Relaxed surfaces of NbO2Br (P21/m)

Miller indices refer to the conventional cell with roughly a = 3.9 Å, b = 3.7 Å, c = 9.9 Å, beta = 101.4°. A slab's termination, or an adsorbate's site, needn't be the most stable one. Unless it was free, the lattice is the bulk crystal's, which may come from another functional.

A (001) slab (4 Br, 4 Nb and 8 O atoms), relaxed in r2SCAN+rVV10:
16
Lattice="3.6779 0 0 0 3.8829 0 0 0 31.433" pbc="T T F"
Br 0.919 0.02 7.382
O 2.758 1.949 9.288
Nb 2.758 3.739 9.442
O 0.919 0.06 10.212
O 2.758 3.823 11.518
Nb 0.919 0.145 12.288
O 0.919 1.935 12.445
Br 2.758 3.862 14.346
Br 0.919 1.928 17.087
O 2.758 3.855 18.988
Nb 2.758 1.762 19.145
O 0.919 1.967 19.915
O 2.758 1.847 21.221
Nb 0.919 2.051 21.991
O 0.919 3.841 22.145
Br 2.758 1.887 24.051

A (001) slab (6 Br, 6 Nb and 12 O atoms), relaxed in r2SCAN+rVV10 with the first 8 atoms held:
24
Lattice="3.6779 0 0 0 3.8829 0 0 0 41.1261" pbc="T T F"
Br 0.919 1.928 17.083
O 2.758 3.855 18.986
Nb 2.758 1.762 19.14
O 0.919 1.967 19.91
O 2.758 1.847 21.217
Nb 0.919 2.052 21.986
O 0.919 3.842 22.14
Br 2.758 1.887 24.043
Br 0.919 0.02 7.382
O 2.758 1.949 9.288
Nb 2.758 3.739 9.442
O 0.919 0.06 10.212
O 2.758 3.823 11.518
Nb 0.919 0.145 12.288
O 0.919 1.935 12.445
Br 2.758 3.862 14.346
Br 0.919 3.835 26.78
O 2.758 1.88 28.681
Nb 2.758 3.669 28.838
O 0.919 3.874 29.608
O 2.758 3.754 30.914
Nb 0.919 0.075 31.685
O 0.919 1.865 31.838
Br 2.758 3.794 33.744
